Relaxed structures: amorphous SiO2/HfO2 with an oxide layer of 75% Tb and 25% Sr

Each slab has the added oxide between SiO2 below and HfO2 above. Learned potentials melted, quenched and relaxed it. DFT then relaxed only its middle, for up to 12 steps.

A slab (Hf24O107Si24Sr2Tb6), relaxed in r2SCAN:
163
Lattice="10.5 0 0 0 10.5 0 0 0 29" pbc="T T F"
O 6.974 1.133 5.192
O 1.548 0.157 5.417
O 4.211 0.313 5.373
O 9.504 0.503 5.383
O 8.792 3.213 5.382
Si 8.408 1.641 5.781
O 10.424 8.464 5.91
Si 5.689 0.572 6.043
O 9.564 5.928 6.03
Si 2.854 0.858 6.089
Si 0.152 10.073 6.076
O 3.076 2.492 6.164
Si 8.686 4.574 6.327
O 7.142 5.053 6.309
O 6.045 9.573 6.537
Si 9.586 7.378 6.808
O 4.683 4.481 6.926
O 8.088 7.968 6.907
O 5.433 1.809 7.08
Si 4.251 2.934 7.225
O 8.391 1.663 7.416
Si 5.97 5.375 7.373
O 5.741 6.997 7.452
Si 6.633 8.383 7.45
O 2.651 0.529 7.699
O 0.215 10.229 7.711
O 0.504 2.255 7.754
O 9.149 4.119 7.821
Si 9.465 2.589 8.218
Si 1.196 0.878 8.333
O 10.138 7.206 8.341
O 3.826 2.789 8.765
O 6.43 4.784 8.809
O 6.766 9.087 8.892
O 1.905 5.788 9.387
Si 0.672 6.937 9.576
O 0.803 0.639 9.848
O 9.131 2.411 9.779
O 4.524 6.073 9.994
O 1.418 8.308 9.989
Si 6.082 5.677 10.192
Si 3.864 2.638 10.372
Si 3.069 5.659 10.531
O 6.741 7.132 10.506
Si 6.665 8.748 10.46
O 2.834 1.553 10.947
O 5.194 1.882 10.987
O 3.308 4.054 10.976
O 10.441 6.499 10.966
O 5.381 9.61 11.025
Si 1.358 1.073 11.262
Si 9.386 2.458 11.347
O 7.902 9.252 11.44
O 6.433 4.78 11.486
O 0.502 2.444 11.648
Si 5.171 0.498 11.907
O 2.626 6.39 11.908
O 8.798 3.777 12.02
Tb 1.093 8.044 12.047
O 8.974 1.073 12.057
O 1.309 10.397 12.326
Si 7.979 10.432 12.543
Si 7.449 4.443 12.719
Sr 1.172 4.56 12.731
O 6.537 0.565 12.819
O 4.128 0.309 13.096
O 7.961 5.824 13.468
O 6.829 3.446 13.78
O 10.337 7.123 13.853
O 8.351 9.952 14.074
O 2.104 2.778 14.202
Tb 2.306 0.53 14.275
Si 9.265 6.012 14.431
O 9.987 4.572 14.558
O 0.322 10.138 14.758
Sr 5.761 9.766 15.146
Si 9.361 0.172 15.189
O 9.061 1.733 15.435
O 3.318 9.312 15.448
Tb 3.702 3.068 15.83
O 2.089 6.998 15.821
Tb 7.056 3.037 15.888
Tb 0.449 3.163 15.932
O 8.988 6.598 15.944
Tb 0.163 8.147 15.851
O 5.371 4.458 16.146
O 5.422 1.457 16.225
O 4.911 7.349 16.227
O 2.038 1.459 16.341
Si 3.386 7.917 16.253
O 2.163 4.408 16.497
O 9.183 9.905 16.612
O 7.513 4.627 17.576
Hf 5.646 5.823 17.55
O 10.473 4.729 17.733
Hf 1.849 5.855 17.789
O 3.006 7.909 17.851
O 6.92 10.089 17.894
O 0 2.104 17.972
O 7.157 7.211 18.016
O 0.15 7.303 17.955
O 7.313 2.063 18.055
O 3.739 2.521 18.108
Hf 8.889 6.062 18.146
Hf 8.883 0.695 18.289
Hf 1.973 1.095 18.259
O 3.774 5.477 18.264
Hf 5.395 0.936 18.387
O 3.558 10.396 18.435
O 0.668 10.107 18.549
O 5.678 4.698 19.432
Hf 0.115 3.51 19.52
Hf 7.282 3.499 19.525
Hf 7.045 8.689 19.452
Hf 3.782 3.857 19.578
O 1.825 4.69 19.554
Hf 0.084 8.544 19.593
Hf 3.775 8.671 19.587
O 8.828 9.806 19.661
O 8.922 4.695 19.753
O 8.905 7.325 19.934
O 5.315 7.432 19.92
O 5.453 9.937 19.864
O 8.95 2.091 20.015
O 1.815 2.152 20.004
O 5.474 2.216 20.003
O 1.906 7.711 20.078
O 0.15 3.349 21.667
O 3.642 3.349 21.664
O 7.154 3.347 21.666
O 0.149 8.598 21.66
O 3.646 8.597 21.659
O 7.154 8.597 21.66
O 0.147 0.821 21.861
O 3.644 0.82 21.858
O 7.15 0.82 21.856
O 0.146 6.068 21.859
O 3.648 6.069 21.859
O 7.146 6.068 21.855
Hf 5.397 1.934 22.143
Hf 8.899 1.938 22.148
Hf 1.896 7.183 22.141
Hf 5.398 7.184 22.143
Hf 8.897 7.186 22.141
Hf 1.896 1.936 22.15
Hf 7.147 4.6 23.249
Hf 0.147 9.845 23.247
Hf 3.646 9.845 23.245
Hf 7.149 9.849 23.245
Hf 0.146 4.598 23.252
Hf 3.646 4.598 23.25
O 1.899 3.302 23.626
O 5.394 3.303 23.614
O 8.902 3.303 23.625
O 1.899 8.549 23.615
O 5.398 8.552 23.614
O 8.9 8.552 23.617
O 1.896 0.491 23.676
O 5.398 0.493 23.668
O 8.896 0.495 23.675
O 1.895 5.745 23.673
O 5.398 5.745 23.676
O 8.893 5.747 23.673

A slab (Hf24O107Si24Sr2Tb6), relaxed in r2SCAN:
163
Lattice="10.5 0 0 0 10.5 0 0 0 29" pbc="T T F"
O 3.003 5.303 5.107
O 2.218 7.992 5.141
O 0.328 6.162 5.34
O 0.389 10.054 5.378
Si 1.937 6.441 5.645
O 3.007 0.001 5.67
O 3.948 2.685 5.661
O 8.006 0.011 5.798
O 5.602 4.932 5.887
O 9.13 8.247 5.867
Si 1.809 9.397 5.903
Si 4.059 4.326 5.953
O 8.254 5.712 6.105
Si 9.542 6.713 6.218
Si 9.46 9.825 6.161
Si 3.913 1.186 6.38
O 5.473 0.71 6.536
Si 6.841 5.403 6.885
Si 6.946 0.243 7.042
O 2.064 6.485 7.271
O 3.537 4.511 7.434
O 1.465 8.93 7.466
O 6.519 6.773 7.708
O 10.076 6.903 7.745
O 9.767 10.467 7.651
O 3.166 1.264 7.825
O 7.048 4.171 7.94
O 6.835 9.361 7.912
O 7.665 1.368 7.993
Si 1.074 7.456 8.106
Si 9.141 1.09 8.668
Si 6.793 7.977 8.767
O 10.055 2.446 8.903
Si 3.562 4.204 9.069
Si 2.734 1.342 9.387
O 5.099 3.868 9.545
Si 6.704 4.252 9.514
O 2.696 2.94 9.597
O 8.181 7.81 9.583
O 1.086 7.319 9.724
O 0.041 4.831 9.88
O 2.757 5.371 9.913
O 5.677 8.297 9.924
O 1.351 0.781 10.057
Si 9.683 3.48 10.102
O 9.256 0.441 10.175
O 3.873 0.537 10.202
O 8.037 3.529 10.197
O 6.687 5.674 10.274
Si 1.263 5.802 10.44
Si 0.049 1.03 11.028
O 10.284 2.625 11.366
Tb 9.421 7.969 11.369
Si 6.174 8.595 11.441
Si 4.341 0.598 11.749
O 5.376 1.861 11.754
Si 6.893 5.818 11.884
O 7.596 9.168 11.89
O 0.882 6.111 11.952
O 5.006 9.592 12.061
O 8.425 6.116 12.27
O 5.958 7.159 12.278
O 0.087 0.241 12.427
O 6.304 4.424 12.445
O 3.207 0.711 12.86
Si 5.758 2.966 12.895
O 3.798 5.999 13.583
O 4.36 3.342 13.7
O 9.917 8.116 13.674
Tb 10.334 5.341 13.823
Tb 4.139 8.046 13.831
O 6.731 2.241 13.909
Sr 7.907 0.006 13.959
O 2.007 8.7 14.037
Tb 1.485 0.41 14.078
O 1.865 4.184 14.137
O 9.258 3.519 14.154
Si 3.441 4.611 14.229
O 5.952 9.316 14.726
Si 0.593 8.214 14.771
O 0.631 6.792 15.576
O 0.379 9.537 15.723
O 0.504 1.621 15.845
Sr 5.533 2.613 15.879
Hf 8.919 2.984 15.949
O 3.736 4.557 15.875
O 4.267 8.021 16.099
Si 5.168 9.383 16.116
O 4.254 0.277 16.165
O 7.728 1.263 16.171
Tb 1.721 3.435 16.26
O 10.351 4.492 16.359
O 7.513 4.232 16.755
Hf 0.305 0.195 17.432
O 5.962 9.555 17.559
Hf 0.397 6.112 17.679
Tb 3.88 6.105 17.653
O 9.066 9.752 17.7
O 2.617 2.127 17.838
O 9.128 7.145 17.776
O 2.044 7.334 17.837
O 2.18 10.047 17.897
O 9.405 1.859 17.961
O 5.985 6.755 17.993
Hf 7.559 0.552 18.116
O 5.731 1.696 18.089
Hf 3.905 0.55 18.203
O 1.865 4.702 18.177
Hf 7.71 5.71 18.213
O 9.644 4.871 18.821
O 4.317 4.268 19.02
Hf 5.793 8.255 19.422
Hf 2.148 8.533 19.423
Hf 9.216 8.468 19.419
Hf 9.253 3.107 19.541
Hf 2.466 3.267 19.478
O 4.105 9.558 19.506
O 0.368 9.694 19.453
Hf 5.768 3.06 19.566
O 7.322 4.28 19.563
O 7.428 9.565 19.615
O 7.597 1.772 19.902
O 0.625 2.378 19.927
O 0.472 7.144 19.862
O 3.993 7.098 19.856
O 3.975 1.842 19.995
O 7.586 7.037 19.955
O 2.28 3.032 21.604
O 5.777 3.033 21.6
O 9.278 3.034 21.601
O 2.28 8.28 21.587
O 5.784 8.283 21.587
O 9.287 8.28 21.585
O 2.282 0.505 21.791
O 5.78 0.507 21.795
O 9.283 0.507 21.789
O 2.284 5.75 21.787
O 5.782 5.753 21.779
O 9.282 5.753 21.785
Hf 0.532 1.621 22.083
Hf 4.031 1.622 22.087
Hf 7.532 1.622 22.084
Hf 0.533 6.868 22.067
Hf 4.032 6.869 22.066
Hf 7.532 6.871 22.065
Hf 2.282 4.285 23.186
Hf 5.781 4.289 23.181
Hf 9.28 4.286 23.183
Hf 2.281 9.529 23.175
Hf 5.782 9.531 23.177
Hf 9.284 9.529 23.173
O 0.532 8.232 23.543
O 4.035 8.237 23.538
O 7.535 8.238 23.538
O 0.532 0.174 23.605
O 4.029 0.178 23.61
O 7.535 0.178 23.605
O 0.527 2.987 23.558
O 4.033 2.99 23.561
O 7.53 2.992 23.556
O 0.532 5.43 23.601
O 4.033 5.434 23.601
O 7.529 5.436 23.599

A slab (Hf24O107Si24Sr2Tb6), relaxed in r2SCAN:
163
Lattice="10.5 0 0 0 10.5 0 0 0 29" pbc="T T F"
O 5.545 3.432 5.23
O 0.218 3.483 5.225
O 7.656 1.917 5.298
O 2.867 2.865 5.263
O 0.972 0.906 5.361
O 0.403 8.743 5.418
O 8.999 10.304 5.418
O 10.279 6.094 5.535
O 8.203 4.44 5.634
Si 1.363 2.436 5.752
Si 7.058 3.302 5.846
O 2.228 7.192 5.948
Si 0.024 10.211 5.94
Si 9.795 4.607 5.985
Si 4.264 2.882 6.109
Si 7.805 0.562 6.163
Si 0.621 7.326 6.158
O 6.435 10.212 6.159
O 4.045 9.175 6.408
O 4.459 1.349 6.638
Si 5.028 10.358 6.941
Si 3.308 7.849 6.957
O 4.31 6.599 7.247
O 1.403 2.57 7.373
O 6.815 3.069 7.417
O 4.238 3.925 7.366
O 10.083 4.404 7.597
O 0.079 10.281 7.577
O 8.265 0.832 7.708
O 0.199 7.421 7.743
O 2.075 5.135 7.778
Si 3.682 5.298 8
Si 1.043 3.939 8.173
O 2.537 8.238 8.345
O 5.268 10.115 8.52
Si 9.358 0.05 8.629
Si 6.651 3.291 8.988
Si 1.198 7.684 9.027
O 8.546 9.171 8.998
O 4.197 5.511 9.509
O 1.012 3.64 9.708
O 7.583 4.317 9.683
O 5.621 2.437 9.794
O 7.508 6.855 9.925
O 9.695 0.862 9.978
O 1.942 6.616 10.023
O 0.467 8.704 10.021
Si 5.018 9.59 10.051
Si 7.814 8.417 10.236
O 4.151 8.227 10.28
Si 3.547 6.687 10.475
O 6.491 9.265 10.628
O 4.297 0.365 10.783
O 3.288 2.958 10.878
Si 7.886 5.536 10.854
Si 4.594 1.969 11.08
Si 1.696 3.259 11.125
O 9.526 5.526 11.075
O 8.802 8.37 11.527
Si 10.142 1.047 11.587
O 1.043 1.874 11.566
Si 10.409 8.599 11.556
O 1.388 4.596 12.015
O 3.782 6.295 11.972
O 7.048 5.342 12.162
O 0.102 10.067 12.168
Si 0.153 5.687 12.266
O 0.647 7.319 12.251
O 9.089 1.755 12.522
O 5.135 2.113 12.544
Sr 4.08 4.439 13.541
Tb 3.275 7.911 13.476
O 10.1 5.475 13.726
O 2.742 2.519 13.849
O 5.021 9.105 13.94
Tb 3.842 0.581 13.977
O 2.16 9.642 14.076
Sr 7.844 5.928 14.429
Tb 9.172 2.347 14.699
O 2.854 6.319 14.709
O 0.576 3.263 15.125
Si 2.054 2.662 15.305
Tb 0.968 5.647 15.639
Tb 6.379 9.553 15.646
O 9.105 0.451 15.72
O 8.262 3.989 15.696
O 7.632 7.818 15.718
Tb 0.63 9.669 15.707
O 4.839 0.701 15.838
O 2.867 3.871 16.041
O 10.36 7.626 15.953
O 2.165 1.227 16.076
Hf 8.739 7.714 17.404
O 2.331 9.255 17.372
Hf 3.689 0.519 17.542
O 7.401 2.236 17.539
O 10.206 5.443 17.472
O 4.933 9.174 17.484
O 10.012 2.391 17.628
O 7.7 5.918 17.593
O 4.843 5.98 17.632
O 2.267 6.054 17.592
O 7.573 9.543 17.575
Hf 8.611 4.07 17.718
O 10.113 9.547 17.721
O 4.446 2.466 17.797
Hf 8.739 0.703 17.943
Hf 3.608 4.337 17.909
Hf 3.515 7.636 18.046
O 2.002 0.803 18.882
O 2.008 3.976 19.039
Hf 6.07 2.357 19.109
Hf 0.784 5.893 19.116
Hf 6.285 5.943 19.126
Hf 0.979 9.43 19.148
Hf 0.752 2.401 19.2
Hf 6.228 9.386 19.18
O 7.223 4.089 19.252
O 7.333 7.697 19.258
O 4.725 0.506 19.431
O 10.066 7.553 19.403
O 7.285 0.655 19.476
O 2.1 7.72 19.465
O 10.021 0.666 19.642
O 4.761 4.229 19.62
O 9.988 4.153 19.633
O 4.787 7.668 19.627
O 0.656 2.393 21.255
O 5.905 2.392 21.253
O 0.657 5.893 21.256
O 5.907 5.894 21.255
O 0.657 9.392 21.254
O 5.907 9.392 21.255
O 3.378 2.391 21.449
O 8.629 2.39 21.448
O 3.378 5.889 21.45
O 8.629 5.889 21.45
O 3.379 9.388 21.45
O 8.628 9.39 21.45
Hf 4.492 0.64 21.737
Hf 9.742 0.64 21.737
Hf 4.492 4.139 21.738
Hf 9.744 4.139 21.738
Hf 4.493 7.639 21.739
Hf 9.743 7.641 21.738
Hf 1.906 2.388 22.838
Hf 7.156 2.388 22.838
Hf 1.906 5.888 22.841
Hf 7.157 5.888 22.84
Hf 1.907 9.387 22.84
Hf 7.157 9.388 22.838
O 0.611 0.642 23.212
O 5.86 0.643 23.211
O 0.61 4.142 23.212
O 5.861 4.142 23.21
O 0.61 7.643 23.214
O 5.86 7.642 23.214
O 3.052 0.638 23.261
O 8.302 0.638 23.261
O 3.052 4.138 23.264
O 8.302 4.138 23.263
O 3.051 7.636 23.263
O 8.301 7.637 23.262

A slab (Hf24O107Si24Sr2Tb6), relaxed in r2SCAN:
163
Lattice="10.5 0 0 0 10.5 0 0 0 29" pbc="T T F"
O 1.528 5.65 5.122
O 10.086 7.745 5.221
O 2.357 2.89 5.323
O 7.409 8.107 5.31
O 4.692 8.739 5.263
O 2.846 0.21 5.371
O 0.362 1.265 5.397
O 3.949 4.829 5.747
O 2.122 8.178 5.742
Si 0.961 7.053 5.803
O 8.904 10.155 5.791
Si 1.901 1.433 5.885
Si 2.369 4.428 5.877
Si 8.849 8.543 5.942
O 8.444 2.309 6.023
O 6.804 4.389 6.035
Si 3.306 9.261 5.969
Si 5.981 8.136 6.073
Si 9.491 1.085 6.243
Si 5.364 5.053 6.517
O 5.612 6.641 6.556
Si 8.04 3.655 6.846
O 9.398 4.539 7.098
O 1.598 4.3 7.332
O 0.579 6.617 7.321
O 6.166 9.104 7.381
O 1.927 1.31 7.518
O 8.875 8.168 7.517
O 3.611 9.394 7.569
O 9.86 1.13 7.83
Si 0.256 5.11 7.836
O 5.057 4.369 7.947
O 7.438 3.297 8.323
Si 4.966 9.235 8.46
Si 0.757 1.27 8.634
Si 6.132 3.932 9.071
Si 8.869 8.455 9.112
O 4.983 0.107 9.333
O 0.148 5.074 9.402
O 4.907 7.99 9.508
O 0.991 10.448 9.539
O 0.943 2.427 9.737
O 8.293 9.868 9.657
O 6.659 5.219 9.817
O 7.925 7.351 9.774
O 10.344 8.175 9.756
O 5.332 3.116 10.197
O 2.519 8.493 10.205
Si 1.03 9.096 10.403
Si 7.52 6.149 10.746
Si 3.963 8.21 10.826
Si 5.147 0.399 10.918
Si 0.003 5.24 10.973
O 2.842 3.605 11.117
O 6.653 0.839 11.174
Si 8.002 10.431 11.195
Si 1.429 2.77 11.251
O 8.938 5.511 11.292
Si 4.332 3.072 11.47
O 4.723 9.474 11.644
O 9.198 0.87 11.661
O 4.189 1.462 11.656
O 0.289 3.845 11.749
O 0.949 6.301 11.683
O 3.986 7.168 12.021
O 0.786 9.181 11.994
O 6.795 6.546 12.079
O 7.689 9.231 12.238
O 1.474 1.78 12.496
Sr 9.474 7.561 12.697
O 4.9 3.837 12.794
Tb 10.498 0.359 13.2
Tb 5.986 8.035 13.265
Tb 2.344 6.497 13.354
O 2.774 4.479 14.219
Si 4.418 4.476 14.23
Sr 0.342 3.757 14.312
O 4.64 6.16 14.383
O 0.451 6.388 14.431
O 7.728 7.574 14.476
O 9.867 9.203 14.611
O 9.813 1.671 14.931
Si 8.602 8.548 15.362
O 5.195 3.936 15.517
O 5.343 8.441 15.868
O 7.773 9.81 16.03
O 2.474 7.285 16.063
O 9.945 4.805 16.323
Hf 4.301 6.792 16.337
Hf 0.38 6.595 16.39
Hf 8.964 1.021 16.521
O 9.186 7.673 16.615
O 8.127 2.674 17.242
Tb 5.96 3.726 17.562
Hf 6.011 9.342 17.59
O 10.43 0.393 17.746
O 4.091 5.364 17.882
O 4.426 0.034 17.98
O 3.958 2.693 18.004
O 0.759 2.858 18.052
O 7.683 5.119 18.148
O 0.988 5.462 18.123
O 0.696 8.029 18.095
O 7.54 0.218 18.16
Hf 9.478 4.062 18.157
O 4.513 7.884 18.219
Tb 2.583 9.149 18.27
Hf 2.436 3.843 18.549
Tb 9.215 9.077 18.509
O 7.148 8.022 18.635
O 6.019 2.547 19.484
Hf 4.24 1.342 19.58
Hf 0.551 1.407 19.605
O 9.298 2.527 19.657
Hf 7.767 6.4 19.678
Hf 4.115 6.472 19.69
Hf 0.734 6.709 19.724
Hf 7.589 1.372 19.779
O 2.333 0.048 19.903
O 2.517 7.727 19.918
O 2.383 2.517 20.009
O 9.548 5.164 20.007
O 9.438 7.612 20.017
O 2.546 5.189 20.14
O 5.907 5.609 20.149
O 9.472 0.035 20.204
O 5.893 0.063 20.216
O 0.686 1.172 21.803
O 4.187 1.171 21.805
O 7.689 1.173 21.805
O 0.689 6.42 21.803
O 4.188 6.421 21.8
O 7.687 6.423 21.802
O 0.691 3.895 21.999
O 4.189 3.894 22
O 7.689 3.896 21.998
O 0.694 9.146 22.001
O 4.19 9.144 22
O 7.689 9.146 21.999
Hf 2.44 5.009 22.287
Hf 5.939 5.01 22.286
Hf 9.44 5.01 22.285
Hf 2.442 10.259 22.29
Hf 5.94 10.26 22.29
Hf 9.441 10.259 22.288
Hf 0.69 2.423 23.388
Hf 4.19 2.424 23.389
Hf 7.69 2.424 23.388
Hf 0.691 7.673 23.387
Hf 4.189 7.672 23.387
Hf 7.689 7.674 23.387
O 2.438 1.131 23.76
O 5.939 1.131 23.76
O 9.44 1.127 23.76
O 2.44 3.572 23.817
O 5.94 3.571 23.814
O 9.44 3.569 23.81
O 2.442 6.381 23.757
O 5.938 6.38 23.757
O 9.438 6.378 23.757
O 2.44 8.821 23.819
O 5.939 8.821 23.815
O 9.44 8.818 23.811

A slab (Hf24O107Si24Sr2Tb6), relaxed in r2SCAN:
163
Lattice="10.5 0 0 0 10.5 0 0 0 29" pbc="T T F"
O 2.196 9.582 5.082
O 3.457 1.497 5.222
O 4.907 9.695 5.241
O 2.229 6.995 5.367
O 3.56 4.339 5.465
O 10.252 8.343 5.598
Si 3.481 10.419 5.653
Si 1.383 8.343 5.801
O 7.583 8.795 5.853
Si 2.72 5.62 6.131
Si 3.714 2.834 6.152
Si 6.082 9.27 6.317
O 9.355 0.16 6.438
O 10.402 2.577 6.362
O 1.267 4.969 6.452
Si 9.071 9.065 6.509
O 5.261 2.635 6.672
O 6.335 0.138 7.133
Si 0.986 3.529 7.126
Si 9.438 1.567 7.218
O 2.467 2.821 7.249
O 5.471 8.047 7.181
O 3.37 10.364 7.293
O 7.912 2.169 7.371
O 3.667 6.087 7.378
O 1.453 8.596 7.407
Si 6.341 1.71 7.488
O 9.073 8.654 8.097
Si 4.519 7.212 8.19
Si 2.511 9.425 8.311
O 0.241 3.894 8.5
O 10.253 1.353 8.612
O 9.43 6.233 8.838
O 3.45 8.221 8.901
O 5.931 1.728 9.039
O 5.338 6.53 9.374
Si 9.029 7.693 9.362
O 1.841 10.386 9.436
Si 10.1 4.921 9.579
Si 0.725 1.022 9.867
O 7.535 7.816 9.964
O 8.105 0.679 10.276
Si 6.581 1.252 10.427
O 1.374 2.352 10.518
O 8.88 4.382 10.55
O 0.823 5.038 10.633
Si 6.243 7.068 10.598
O 10.107 7.968 10.552
O 10.487 0.248 11.135
O 5.881 10.485 11.094
O 6.39 2.59 11.302
O 6.762 5.742 11.334
Si 1.369 3.725 11.482
Si 8.891 0.171 11.624
O 5.429 8.025 11.618
O 2.928 4.115 11.736
Si 8.172 5.131 11.811
Si 9.68 7.867 12.145
O 8.642 9.152 12.221
Si 5.307 9.528 12.254
O 9.005 6.396 12.418
O 3.842 10.178 12.496
O 8.533 1.188 12.767
Si 6.365 3.148 12.791
O 0.495 3.465 12.799
Tb 1.751 9.747 12.85
O 7.792 4.049 13.001
O 5.261 4.334 13.015
Si 3.65 4.623 13.096
O 0.372 8.094 13.173
O 3.407 6.131 13.555
O 5.94 9.6 13.757
O 6.164 2.121 13.975
Tb 9.84 2.117 14.107
O 0.683 0.461 14.195
O 3.108 3.521 14.191
Tb 4.431 0.722 14.622
O 2.688 9.343 14.845
Tb 3.529 7.316 15.375
Sr 6.673 4.197 15.587
Tb 7.17 9.373 15.676
Si 3.272 3.597 15.825
O 8.955 0.37 15.929
Tb 0.411 9.46 15.866
O 4.603 2.665 16.012
O 9.027 3.187 15.956
Sr 0.47 4.947 16.129
O 8.984 8.009 16.196
O 5.594 0.245 16.328
O 1.921 2.851 16.332
O 3.347 5.133 16.294
O 5.634 7.489 16.272
O 1.521 7.269 16.396
Hf 9.118 1.724 17.411
O 0.442 0.673 17.639
O 3.404 0.576 17.847
Hf 5.316 1.699 17.772
O 6.576 3.532 17.833
O 7.173 8.93 18.035
O 7.288 1.137 18.051
Hf 8.893 7.655 18.139
O 3.611 8.21 18.137
O 0.199 8.736 18.134
O 0.114 3.208 18.165
Hf 1.929 2.01 18.299
O 3.698 3.056 18.331
Hf 5.61 7.497 18.278
O 10.254 6.106 18.382
Hf 1.741 7.384 18.377
O 7.424 6.303 18.513
O 5.067 5.783 19.182
O 2.053 5.676 19.316
Hf 6.92 4.54 19.469
Hf 3.63 9.914 19.522
O 5.334 0.613 19.569
O 9.085 0.778 19.592
Hf 0.163 4.529 19.618
Hf 0.185 10.113 19.644
Hf 7.241 10.259 19.606
Hf 3.667 4.463 19.682
O 1.906 0.648 19.883
O 8.784 3.857 20.034
O 5.413 8.646 20.031
O 8.879 8.694 20.028
O 1.823 3.316 20.108
O 1.87 8.604 20.081
O 5.401 3.424 20.219
O 0.118 9.862 21.734
O 3.615 9.861 21.733
O 7.117 9.862 21.736
O 0.118 4.614 21.752
O 3.618 4.612 21.753
O 7.12 4.614 21.752
O 0.12 2.091 21.943
O 3.623 2.088 21.942
O 7.122 2.09 21.944
O 0.119 7.335 21.935
O 3.62 7.336 21.936
O 7.119 7.335 21.935
Hf 1.871 3.205 22.238
Hf 5.371 3.204 22.239
Hf 8.87 3.206 22.238
Hf 1.869 8.453 22.218
Hf 5.37 8.453 22.218
Hf 8.87 8.451 22.218
Hf 0.12 0.616 23.321
Hf 3.621 0.614 23.321
Hf 7.121 0.616 23.323
Hf 0.119 5.872 23.331
Hf 3.619 5.873 23.332
Hf 7.119 5.872 23.333
O 1.867 4.58 23.707
O 5.369 4.581 23.707
O 8.868 4.58 23.707
O 1.871 9.827 23.687
O 5.368 9.827 23.685
O 8.872 9.825 23.686
O 1.871 1.766 23.758
O 5.372 1.765 23.761
O 8.871 1.765 23.76
O 1.868 7.022 23.752
O 5.369 7.023 23.754
O 8.869 7.021 23.753

A slab (Hf24O107Si24Sr2Tb6), relaxed in r2SCAN:
163
Lattice="10.5 0 0 0 10.5 0 0 0 29" pbc="T T F"
O 2.8 1.732 5.131
O 3.78 4.45 5.225
O 2.109 9.531 5.364
O 5.702 6.305 5.48
O 2.849 6.98 5.557
Si 3.501 2.99 5.914
Si 4.111 5.93 5.875
O 8.087 7.658 5.95
Si 2.239 0.499 6.062
Si 1.842 8.138 6.206
O 0.204 7.961 6.262
O 4.866 2.257 6.404
O 8.111 5.045 6.353
Si 7.133 6.383 6.352
O 0.777 1.049 6.489
O 9.102 10.183 6.467
Si 9.228 8.556 6.72
O 8.94 2.442 6.777
Si 9.775 1.052 7.076
O 2.535 3.349 7.178
O 3.264 0.193 7.344
Si 8.142 3.76 7.378
O 4.159 5.885 7.499
O 6.579 3.515 7.655
O 2.259 8.384 7.774
Si 5.511 2.351 7.878
O 6.653 6.576 7.894
O 4.837 8.443 7.908
Si 3.508 9.333 8.238
Si 5.133 6.892 8.343
O 8.918 8.432 8.31
O 6.283 1.079 8.524
O 9.939 0.973 8.696
Si 2.794 3.078 8.748
O 4.367 2.756 8.947
O 8.663 4.085 8.889
O 1.851 1.812 9.387
O 2.568 4.425 9.57
Si 9.237 9.114 9.785
O 3.566 9.764 9.77
Si 0.538 0.916 9.857
O 4.882 6.643 9.905
Si 6.934 0.848 10
O 8.029 10.183 9.961
O 0.279 9.777 10.065
Si 7.779 3.855 10.247
O 6.371 4.629 10.182
O 7.587 2.265 10.467
O 0.251 4.636 10.723
O 5.726 0.414 10.956
Si 1.811 4.689 10.967
O 9.072 8.072 11.017
Si 5.54 5.695 11.06
Si 4.381 10.028 11.159
O 0.176 1.574 11.32
O 8.326 4.503 11.656
O 2.037 6.184 11.672
O 4.838 8.618 11.766
Tb 10.253 6.382 11.863
O 4.533 5.011 12.084
O 6.41 6.671 12.089
O 3.425 0.242 12.18
O 2.374 3.73 12.171
O 8.452 0.553 12.566
Si 9.736 1.449 12.71
Tb 2.188 1.696 12.879
Si 5.464 7.729 12.932
Si 8.385 4.145 13.248
Tb 8.468 9.031 13.178
O 9.565 2.992 13.289
Hf 3.075 5.454 13.386
O 0.065 8.019 13.379
O 0.313 0.89 13.768
O 9.027 5.613 13.762
O 1 5.203 13.949
O 4.268 7.122 13.868
O 6.425 8.539 13.963
O 7.207 3.712 14.189
O 2.347 2.189 14.943
Si 10.25 5.498 14.904
Si 0.23 8.324 14.964
O 3.275 4.952 15.338
O 9.319 9.063 15.255
O 1.596 8.981 15.474
O 8.636 1.526 15.643
Tb 0.145 2.329 15.609
O 5.214 2.459 15.625
O 0.177 6.832 15.748
Hf 7.11 2.682 16.005
O 9.697 4.425 15.969
Tb 5.202 8.201 15.957
Hf 3.5 3.112 16.209
O 6.039 6.388 16.569
O 4.118 10.117 16.666
O 1.547 3.669 17.068
O 0.917 0.846 17.275
Tb 2.165 5.912 17.265
Hf 2.175 9.757 17.251
Sr 8.905 10.228 17.27
O 6.757 1.237 17.527
O 3.478 7.671 17.489
O 7.29 4.039 17.571
O 6.582 9.084 17.736
O 4.043 4.526 17.904
O 3.306 1.948 18.032
O 0.55 8.712 18.07
O 9.787 2.752 18.179
Hf 9.173 4.794 18.234
Hf 5.833 5.38 18.166
Hf 5.21 0.202 18.292
O 0.321 5.851 18.407
Hf 1.203 2.493 18.569
O 8.402 6.729 18.797
O 3.009 9.805 19.161
O 5.527 6.896 19.441
Hf 0.02 7.558 19.493
Hf 7.17 8.19 19.49
Sr 7.628 2.267 19.565
Hf 4.07 3.087 19.61
Hf 3.744 7.987 19.556
O 5.274 1.545 19.762
O 2.018 7.113 19.797
O 2.105 3.678 19.916
O 8.94 9.19 19.902
O 5.626 4.249 20.005
O 5.503 9.413 20.009
O 8.908 4.344 20.064
O 0.27 2.961 21.67
O 3.77 2.96 21.666
O 7.27 2.959 21.669
O 0.269 8.21 21.666
O 3.77 8.209 21.667
O 7.269 8.209 21.668
O 0.27 0.237 21.864
O 3.77 0.236 21.863
O 7.271 0.237 21.865
O 0.271 5.488 21.861
O 3.77 5.487 21.865
O 7.271 5.486 21.864
Hf 2.019 9.624 22.149
Hf 2.019 4.374 22.152
Hf 5.52 4.374 22.152
Hf 9.021 4.374 22.152
Hf 5.52 9.623 22.151
Hf 9.019 9.625 22.151
Hf 0.271 6.959 23.25
Hf 0.27 1.71 23.252
Hf 3.77 1.71 23.25
Hf 7.27 1.711 23.252
Hf 3.771 6.96 23.252
Hf 7.272 6.959 23.251
O 2.023 3.004 23.624
O 5.516 3.005 23.625
O 9.017 3.006 23.626
O 2.018 8.255 23.622
O 5.52 8.254 23.625
O 9.019 8.254 23.624
O 2.019 0.563 23.675
O 5.52 0.564 23.676
O 9.021 0.565 23.677
O 2.019 5.814 23.677
O 5.521 5.814 23.676
O 9.023 5.813 23.677
